Crystal record: SrZrSbAsO8 (Cm)

This crystal was derived from SrZrAs2O8 (C2/m; itself a constructed crystal) by replacing 50% of the As by Sb in an ordered pattern.

HSE06: hybrid DFT (our DFT code), gave the structure
r2SCAN: meta-GGA DFT (our DFT code), relaxed for itself
SevenNet-l3i5+D3(BJ): machine-learned potential, relaxed for itself

Computing times, on virtual CPUs of a shared AMD EPYC server
Method | k-points | One run
HSE06 (our DFT code) | 4×4×3 | 76 s on 2 CPUs
r2SCAN (our DFT code) | 6×6×4 | 2.1 min on 1 CPU
r2SCAN+rVV10 (our DFT code) | 6×6×4 | 63 s on 1 CPU
TM (VASP) | 6×6×4 | not given
PBE0-1/3 (our DFT code) | 4×4×3 | 2 min on 2 CPUs
SevenNet-l3i5+D3(BJ) | n/a | under 1 s on 1 CPU
One run is the wall time to compute the 12-atom cell from scratch, at fixed geometry with those k-points, plus any analysis of its bands, orbitals and charges, which differs between methods. Semilocal runs correct the energies, forces and stresses of HSE06 (our DFT code) and PBE0-1/3 (our DFT code) for a coarse k-mesh, and a single run's time leaves them out.

Spin-orbit coupling is left out of the properties listed below, though the crystal holds Sb. The HSE06 k-mesh is coarse, which can put its gap about 0.05 eV off.

Band gap (eV): HSE06 gives 4.76, r2SCAN gives 3.49
Formation energy (eV/atom): HSE06 gives −2.172, r2SCAN gives −2.288, SevenNet-l3i5+D3(BJ) gives −2.112
Volume per atom (Å³): HSE06 gives 15.93, r2SCAN gives 15.56, SevenNet-l3i5+D3(BJ) gives 15.65
Harmonic-mean electron mass (m_e): r2SCAN gives 0.636

PBE0-1/3 typically makes a semiconductor's gap 1.1 eV too wide. The hybrid PBE0-1/3 in our DFT code disagrees on the band gap, giving 6.46 eV.

At 0 K, HSE06 finds a vibration that is very soft or unstable.

The crystal is monoclinic (Cm). Its primitive cell in fractional coordinates:
a, b, c = 5.211, 5.211, 7.617 Å; α, β, γ = 90.64°, 90.64°, 67.55°
O 0.2318 0.2318 0.5314
O 0.7703 0.7703 0.4344
O 0.2773 0.2773 0.9472
O 0.7081 0.7081 0.0727
O 0.7684 0.2853 0.2998
O 0.2146 0.7494 0.7063
O 0.7494 0.2146 0.7063
O 0.2853 0.7684 0.2998
Sb 0.3605 0.3605 0.7279
As 0.6369 0.6369 0.272
Sr 0.9965 0.9965 0.007
Zr 0.0008 0.0008 0.4952